Relaxed surfaces of Pb3SnAuCsRbK (Pmn21)

Miller indices refer to the conventional cell with roughly a = 7.3 Å, b = 6.8 Å, c = 12.5 Å. A slab's termination, or an adsorbate's site, needn't be the most stable one. Unless it was free, the lattice is the bulk crystal's, which may come from another functional.

A (101) slab (4 Au, 4 Cs, 4 K, 12 Pb, 4 Rb and 4 Sn atoms), relaxed in r2SCAN+rVV10 with the first 14 atoms held:
32
Lattice="6.8184 0 0 0 14.5291 0 0 0 27.3953" pbc="T T F"
Pb 6.569 0.788 11.215
Pb 0.25 8.052 11.215
K 5.721 4.492 11.405
K 1.097 11.756 11.405
Cs 3.026 1.916 12.899
Cs 3.792 9.181 12.899
Rb 1.215 6.428 14.496
Rb 5.603 13.693 14.496
Pb 6.569 2.818 14.715
Pb 0.25 10.083 14.715
Pb 4.557 5.064 15.287
Pb 2.261 12.329 15.287
Au 2.187 3.569 16.154
Au 4.631 10.834 16.154
Rb 1.266 2.783 8.11
Rb 5.552 10.048 8.11
Pb 0.177 6.388 8.469
Pb 6.641 13.653 8.469
Pb 4.559 1.302 8.979
Pb 2.26 8.566 8.979
Au 4.59 7.165 9.953
Au 2.229 14.429 9.953
Sn 2.25 5.852 10.66
Sn 4.569 13.117 10.66
Sn 4.514 2.28 16.9
Sn 2.304 9.544 16.9
K 1.016 0.847 17.449
K 5.803 8.112 17.449
Pb 6.525 4.382 17.614
Pb 0.293 11.647 17.614
Cs 3.006 5.548 18.943
Cs 3.812 12.813 18.943

A (100) slab (4 Au, 4 Cs, 4 K, 12 Pb, 4 Rb and 4 Sn atoms), relaxed in r2SCAN+rVV10:
32
Lattice="6.8184 0 0 0 12.5679 0 0 0 30.5583" pbc="T T F"
Pb 6.476 12.395 8.331
Rb 1.08 3.066 9.672
Pb 4.467 1.548 9.88
Cs 3.899 6.738 9.88
K 0.957 9.502 10.021
Sn 4.44 10.963 10.036
Au 2.087 12.452 10.045
Pb 6.47 12.557 11.626
Pb 0.325 6.233 11.69
Sn 2.315 4.7 13.329
Au 4.661 6.173 13.279
K 5.701 3.053 13.415
Pb 2.27 7.899 13.395
Cs 2.991 0.11 13.54
Rb 5.584 9.483 13.58
Pb 0.251 6.208 14.943
Pb 6.568 12.492 15.615
Rb 1.235 3.199 16.978
Cs 3.828 6.394 17.018
K 1.117 9.336 17.143
Pb 4.549 1.615 17.164
Sn 4.504 10.984 17.229
Au 2.157 12.457 17.279
Pb 0.348 6.273 18.933
Pb 6.493 12.517 18.868
K 5.861 3.218 20.537
Sn 2.378 4.679 20.522
Au 4.732 6.168 20.513
Cs 2.92 0.455 20.678
Pb 2.352 7.832 20.678
Rb 5.738 9.35 20.886
Pb 0.343 6.111 22.228

A (101) slab (4 Au, 4 Cs, 4 K, 12 Pb, 4 Rb and 4 Sn atoms), relaxed in r2SCAN+rVV10 with the first 10 atoms held:
32
Lattice="6.8184 0 0 0 14.5291 0 0 0 28.9919" pbc="T T F"
Pb 6.569 0.788 12.811
Pb 0.25 8.052 12.811
K 5.721 4.492 13.002
K 1.097 11.756 13.002
Cs 3.026 1.916 14.496
Cs 3.792 9.181 14.496
Rb 1.215 6.428 16.093
Rb 5.603 13.693 16.093
Pb 6.569 2.818 16.312
Pb 0.25 10.083 16.312
Cs 3.006 12.577 8.602
Rb 1.24 2.916 9.751
Rb 5.702 9.946 9.856
Pb 0.218 6.473 9.965
Pb 6.517 13.723 9.968
Pb 4.538 1.424 10.599
Pb 2.277 8.665 10.56
Au 2.164 14.452 11.417
Au 4.629 7.184 11.459
Sn 2.272 5.922 12.141
Sn 4.534 13.185 12.195
Pb 2.252 12.329 16.868
Pb 4.564 5.039 16.964
Au 2.192 3.555 17.733
Au 4.661 10.842 17.774
Sn 2.308 9.555 18.446
Sn 4.527 2.257 18.479
K 1.032 0.898 19.083
Pb 6.594 4.332 19.2
K 5.619 7.956 19.208
Pb 0.308 11.64 19.177
Cs 3.825 12.908 20.501

A (001) slab (2 Au, 2 Cs, 2 K, 6 Pb, 2 Rb and 2 Sn atoms), relaxed in r2SCAN+rVV10 with the first 4 atoms held:
16
Lattice="6.8184 0 0 0 7.29 0 0 0 29.0722" pbc="T T F"
Sn 2.282 3.645 12.954
Rb 1.215 0 14.474
K 5.721 3.645 14.598
Pb 4.557 0 16.051
Rb 5.732 3.645 8.308
Pb 2.3 3.645 9.778
Cs 3.712 0 11.368
Pb 0.273 2.002 11.397
Pb 0.273 5.288 11.397
Au 4.661 3.645 11.499
Au 2.159 0 17.741
Pb 6.548 1.653 17.722
Pb 6.548 5.637 17.722
Cs 3.122 3.645 17.776
Sn 4.51 0 19.215
K 0.993 0 20.688

A (102) slab (6 Au, 6 Cs, 6 K, 18 Pb, 6 Rb and 6 Sn atoms), relaxed in r2SCAN+rVV10 with the first 28 atoms held:
48
Lattice="6.8184 0 0 0 19.2491 0 0 0 33.133" pbc="T T F"
Cs 3.026 2.827 12.919
Rb 1.215 7.613 12.95
K 1.097 17.156 13.044
Au 4.631 12.319 13.073
Pb 4.557 6.583 14.144
Pb 0.25 13.594 14.077
Sn 2.282 11.366 14.178
Pb 6.569 4.274 14.339
Rb 5.603 0.749 15.33
Cs 3.792 15.212 15.299
K 5.721 10.292 15.424
Au 2.187 5.455 15.453
Pb 6.569 6.73 16.457
Pb 2.261 18.969 16.524
Sn 4.537 4.502 16.558
Pb 0.25 16.659 16.719
Cs 3.026 8.348 17.679
Rb 1.215 13.134 17.709
K 1.097 3.429 17.804
Au 4.631 17.84 17.833
Pb 0.25 19.116 18.837
Pb 4.557 12.105 18.904
Sn 2.282 16.888 18.938
Pb 6.569 9.796 19.099
Cs 3.792 1.485 20.059
Rb 5.603 6.271 20.089
Au 2.187 10.977 20.212
K 5.721 15.814 20.183
Rb 1.102 1.754 8.137
Pb 4.512 0.954 9.427
Pb 6.557 17.94 9.692
Rb 5.551 14.455 10.47
Au 2.16 19.197 10.794
Pb 6.531 1.28 11.717
Pb 2.253 13.401 11.77
Sn 4.531 18.243 11.913
Pb 0.214 11.123 11.956
Pb 2.301 5.224 21.318
Sn 4.505 9.983 21.332
Pb 6.503 12.211 21.326
Pb 0.324 2.905 21.588
Cs 2.942 13.851 22.103
K 1.018 8.858 22.329
Au 4.734 4.2 22.668
Pb 0.372 5.442 23.726
Sn 2.392 3.217 23.776
Cs 3.873 7.047 24.527
K 5.88 2.179 24.848
